Relaxed structures from a DFT study of the aqueous equilibrium [SbF2(OH)(H2O)2] ⇌ [SbF2(OH)2]⁻ + H2O + H⁺

They can include metastable forms and fragments. Learned potentials proposed many of the starting structures.

A dissolved species (2 F, 3 H, 2 O and 1 Sb atoms, singlet), relaxed in B3LYP-D4 in a continuum of water:
8
pbc="F F F"
Sb -0.995 0.195 -0.433
F -0.556 -1.716 -0.05
F -2.688 -0.093 0.649
O 1.438 0.259 -1.055
O -0.102 0.878 1.219
H -0.712 0.861 1.976
H 1.606 -0.196 -1.898
H 2.009 -0.188 -0.407

A dissolved species (2 F, 1 H, 1 O and 1 Sb atoms, singlet), relaxed in B3LYP-D4 in a continuum of water:
5
pbc="F F F"
Sb -0.866 0.372 0.06
F -0.257 0.667 -1.803
F -1.096 -1.551 -0.37
O 1.011 0.049 0.627
H 1.208 0.463 1.486

A dissolved species (2 F, 3 H, 2 O and 1 Sb atoms, singlet), relaxed in B3LYP-D4 in a continuum of water:
8
pbc="F F F"
Sb -0.691 0.836 0.209
F -2.004 0.804 1.756
F 0.762 0.876 1.574
O -0.749 -1.162 0.158
O 1.317 0.333 -1.237
H -1.341 -1.512 0.846
H 1.62 -0.585 -1.127
H 1.087 0.41 -2.179

A dissolved species (2 F, 3 H, 2 O and 1 Sb atoms, singlet), relaxed in B3LYP-D4 in a continuum of water:
8
pbc="F F F"
Sb -0.325 0.745 0.762
F 0.808 1.172 2.391
F 1.123 1.561 -0.341
O -0.989 -0.031 -1.552
O 0.494 -1.078 0.716
H -0.379 -0.704 -1.899
H -1.857 -0.469 -1.525
H 1.124 -1.197 1.448

A dissolved species (2 F, 5 H, 3 O and 1 Sb atoms, singlet), relaxed in B3LYP-D4 in a continuum of water:
11
pbc="F F F"
Sb -0.386 0.964 -0.122
F -2.317 1.318 0.326
F 0.066 2.316 1.316
O 2.224 0.557 0.193
O -0.489 -0.498 1.247
O -1.626 -0.903 -1.625
H -1.027 -1.182 -2.337
H 2.464 0.362 1.114
H 0.338 -1.007 1.284
H 2.513 -0.224 -0.307
H -1.758 -1.703 -1.089

A dissolved species with 12 outer waters (2 F, 27 H, 14 O and 1 Sb atoms, singlet), relaxed in B3LYP-D4 in a continuum of water:
44
pbc="F F F"
Sb 0.599 2.55 -0.607
F 0.876 1.448 -2.261
F -1.435 2.08 -0.903
O 2.95 2.432 -0.529
O 0.755 0.994 0.637
H -0.098 0.652 1.035
H 3.396 1.972 -1.303
H 3.241 1.942 0.283
O 1.096 -3.4 1.388
H 1.301 -2.684 0.732
H 1.954 -3.654 1.761
O 1.597 -1.417 -0.405
H 1.367 -0.541 -0.013
H 0.996 -1.476 -1.189
O -2.269 -0.513 -0.94
H -2.053 0.442 -1.007
H -3.25 -0.57 -1.057
O -0.112 -1.161 -2.544
H 0.215 -0.244 -2.627
H -0.96 -1.056 -2.052
O 4.095 -1.343 -1.475
H 3.201 -1.38 -1.044
H 4.731 -1.462 -0.753
O -5.424 1.29 0.855
H -4.531 1.668 1.067
H -5.967 2.051 0.597
O -2.912 2.208 1.44
H -2.467 1.394 1.764
H -2.474 2.348 0.576
O -5.008 -0.59 -1.088
H -5.353 -0.257 -1.93
H -5.218 0.117 -0.425
O -1.454 -0.138 1.666
H -1.208 -0.924 2.215
H -1.809 -0.482 0.814
O 4.156 1.157 -2.524
H 5.079 1.434 -2.633
H 4.2 0.231 -2.168
O -0.699 -2.322 3.133
H -0.235 -2.058 3.942
H -0.003 -2.733 2.558
O 3.224 0.998 1.791
H 3.637 0.13 1.665
H 2.275 0.866 1.558

A dissolved species with 12 outer waters (2 F, 25 H, 13 O and 1 Sb atoms, singlet), relaxed in B3LYP-D4 in a continuum of water:
41
pbc="F F F"
Sb -3.144 -2.258 0.286
F -2.127 -3.837 -0.381
F -4.273 -3.633 1.278
O -2.075 -2.12 1.972
H -1.666 -1.221 2.06
O -0.953 0.391 2.149
H -1.269 0.876 1.356
H -1.193 0.938 2.912
O 1.668 0.052 1.256
H 0.786 0.176 1.676
H 1.618 -0.833 0.826
O 1.364 2.046 -0.629
H 1.552 1.278 -0.037
H 1.808 2.807 -0.186
O 0.693 2.205 -3.294
H 1.01 2.094 -2.366
H 1.162 1.527 -3.804
O -2.044 1.718 -3.018
H -1.095 1.9 -3.213
H -2.152 0.761 -3.222
O -2.224 -1.064 -3.363
H -1.617 -1.391 -4.043
H -1.771 -1.243 -2.506
O -1.315 1.474 -0.363
H -1.727 1.629 -1.249
H -0.392 1.811 -0.458
O 1.129 -2.359 0.055
H 1.682 -2.88 -0.546
H 0.837 -2.973 0.781
O -1.187 -1.223 -0.803
H -0.319 -1.623 -0.534
H -1.149 -0.251 -0.597
O 0.064 -3.792 2.075
H 0.514 -3.657 2.922
H -0.744 -3.216 2.111
O 3.69 1.668 2.168
H 2.996 1.015 1.909
H 3.682 1.677 3.137
O 2.796 3.908 0.841
H 2.243 4.445 1.429
H 3.141 3.176 1.412

A dissolved species with 12 outer waters (2 F, 29 H, 15 O and 1 Sb atoms, singlet), relaxed in B3LYP-D4 in a continuum of water:
47
pbc="F F F"
Sb 2.255 0.558 -0.72
F 0.973 1.382 -2.225
F 1.987 2.345 0.239
O 3.156 -0.227 1.319
O 0.557 -0.033 0.142
O 2.009 -1.941 -1.685
H 1.362 -1.728 -2.403
H 2.556 -0.073 2.11
H 0.476 -1.011 0.235
H 4.031 0.193 1.526
H 1.479 -2.39 -0.993
O -2.623 -1.098 1.929
H -2.371 -0.204 1.596
H -2.627 -1.658 1.12
O -0.275 -1.936 3.009
H -0.441 -2.498 3.781
H -1.171 -1.631 2.7
O -1.591 1.277 0.958
H -1.9 1.625 0.096
H -0.77 0.782 0.685
O 0.284 -0.926 -3.584
H 0.526 -0.031 -3.266
H -0.648 -1.023 -3.284
O 0.401 2.576 2.463
H 1.026 2.6 1.708
H -0.432 2.274 2.04
O 0.275 -2.791 0.407
H -0.655 -2.833 0.082
H 0.191 -2.674 1.38
O 5.566 0.958 1.761
H 5.529 1.628 2.462
H 6.248 0.334 2.058
O -2.308 -0.835 -2.505
H -2.189 0.122 -2.257
H -3.065 -0.858 -3.109
O -1.716 1.72 -1.82
H -2.054 2.423 -2.422
H -0.744 1.686 -1.96
O -2.347 -2.589 -0.427
H -2.911 -3.342 -0.659
H -2.387 -1.968 -1.199
O -2.68 3.717 -3.486
H -2.826 3.412 -4.396
H -3.547 4.045 -3.199
O 1.508 0.172 3.379
H 0.834 -0.54 3.283
H 1.049 1.009 3.129

A dissolved species with 12 outer waters (2 F, 29 H, 15 O and 1 Sb atoms, singlet), relaxed in B3LYP-D4 in a continuum of water:
47
pbc="F F F"
Sb -1.171 -1.868 -1.052
F -0.647 -3.118 0.493
F -2.987 -1.752 -0.081
O 1.343 -2.13 -1.56
O -0.483 -0.419 0.152
H -0.431 0.473 -0.267
H 1.501 -1.645 -2.417
H 1.847 -1.626 -0.888
O -2.131 0.115 -2.303
H -1.365 0.545 -2.753
H -2.464 0.818 -1.691
O 0.141 -2.512 3.043
H -0.164 -2.762 2.144
H -0.082 -1.557 3.105
O 1.434 1.979 1.767
H 2.114 2.589 2.09
H 1.917 1.197 1.407
O 2.824 -2.197 2.665
H 1.871 -2.405 2.851
H 3.206 -3.027 2.344
O -2.892 2.099 -0.517
H -3.512 2.782 -0.812
H -3.387 1.542 0.147
O -0.145 2.257 -0.53
H 0.351 2.347 0.313
H -1.101 2.399 -0.353
O 1.682 -0.745 -3.838
H 2.628 -0.492 -3.928
H 1.205 0.084 -3.606
O 2.216 -0.439 0.614
H 2.475 -1.064 1.334
H 1.233 -0.507 0.55
O -4.132 0.396 1.131
H -3.787 0.491 2.051
H -3.724 -0.422 0.774
O 4.399 -0.159 -4.077
H 4.771 0.179 -3.247
H 4.593 0.535 -4.727
O 0.161 1.439 -3.107
H 0.197 1.811 -2.193
H 0.11 2.201 -3.703
O -3.065 0.804 3.638
H -2.125 0.601 3.395
H -3.306 0.135 4.297
O -0.569 0.195 2.776
H 0.122 0.886 2.746
H -0.671 -0.052 1.822

A dissolved species (2 F, 2 H, 2 O and 1 Sb atoms, charge -1, singlet), relaxed in B3LYP-D4 in a continuum of water:
7
pbc="F F F"
Sb -0.7 -0.449 0.507
F -1.047 1.167 1.808
F 0.165 -1.588 -1.091
O -0.845 1.001 -0.908
O 1.238 -0.094 1.006
H -0.618 0.612 -1.769
H 1.806 -0.65 0.447

A dissolved species (2 F, 2 H, 2 O and 1 Sb atoms, charge -1, singlet), relaxed in B3LYP-D4 in a continuum of water:
7
pbc="F F F"
Sb -0.079 0.91 0.222
F 1.914 0.536 0.853
F -2.009 0.544 -0.586
O -0.445 -0.778 1.293
O 0.515 -0.016 -1.487
H -1.37 -1.039 1.15
H 1.475 -0.157 -1.445

A dissolved species with 12 outer waters (2 F, 26 H, 14 O and 1 Sb atoms, charge -1, singlet), relaxed in B3LYP-D4 in a continuum of water:
43
pbc="F F F"
Sb -0.63 2.13 0.835
F 1.052 2.71 2.003
F -2.167 1.149 -0.383
O -0.538 0.435 1.921
O 0.642 1.481 -0.611
H -0.853 -0.362 1.427
H 1.564 1.302 -0.28
O -1.029 -1.969 0.578
H -1.935 -1.924 0.202
H -0.453 -1.731 -0.189
O -6.067 -1.245 -0.995
H -5.079 -1.215 -0.968
H -6.307 -0.701 -1.759
O 3.714 2.558 2.184
H 3.823 1.854 2.863
H 2.738 2.693 2.147
O 0.732 -3.293 2.213
H 1.171 -3.984 1.695
H 0.011 -2.957 1.63
O 1.9 -0.758 2.266
H 1.621 -1.702 2.271
H 1.049 -0.254 2.199
O 3.715 0.381 3.96
H 3.064 -0.112 3.4
H 4.52 -0.158 3.943
O -3.321 -1.216 -0.842
H -2.99 -0.32 -0.594
H -2.91 -1.352 -1.729
O -1.861 -1.195 -3.232
H -1.01 -1.235 -2.742
H -2.014 -0.224 -3.319
O 3.118 0.654 0.204
H 3.485 1.362 0.781
H 2.75 0.013 0.856
O 0.387 -1.045 -1.572
H 1.292 -1.33 -1.765
H 0.461 -0.104 -1.262
O -2.187 1.574 -3.064
H -2.242 1.48 -2.087
H -1.28 1.932 -3.204
O 0.446 2.522 -3.106
H 0.591 2.159 -2.194
H 1.029 2.001 -3.679

A dissolved species with 12 outer waters (2 F, 28 H, 15 O and 1 Sb atoms, charge -1, singlet), relaxed in B3LYP-D4 in a continuum of water:
46
pbc="F F F"
Sb -0.527 0.227 -1.585
F 0.028 2.228 -1.14
F -1.347 -1.856 -1.698
O -0.033 -0.261 0.324
O -2.351 0.848 -1.003
O 2.696 -0.107 -1.801
H 0.76 -0.85 0.355
H -2.941 0.142 -0.631
H 2.666 -0.675 -1.005
H 3.279 0.659 -1.579
O 4.177 2.125 -1.182
H 4.847 1.964 -0.501
H 3.467 2.657 -0.729
O -3.784 -2.835 -1.85
H -2.839 -2.537 -1.839
H -3.76 -3.763 -1.572
O -1.752 -0.068 4.073
H -2.599 0.347 4.297
H -1.287 0.594 3.5
O -2.531 2.729 0.933
H -2.464 2.084 0.179
H -2.328 3.593 0.543
O 2.123 3.503 -0.09
H 1.341 3.034 -0.467
H 2.049 3.368 0.884
O 2.095 -1.998 0.162
H 1.692 -2.631 -0.492
H 2.476 -2.53 0.875
O 1.773 3.08 2.631
H 2.449 2.497 3.009
H 0.96 2.515 2.557
O -4.039 -0.969 0.219
H -3.337 -1.275 0.846
H -4.095 -1.684 -0.453
O 0.875 -3.369 -1.825
H 0.016 -2.887 -1.789
H 1.357 -2.942 -2.571
O -0.456 1.563 2.296
H -0.229 0.895 1.598
H -1.181 2.088 1.875
O -1.901 -1.695 1.783
H -1.232 -1.209 1.243
H -1.919 -1.205 2.635
O 2.234 -1.902 -3.778
H 2.511 -1.196 -3.142
H 3.06 -2.297 -4.094
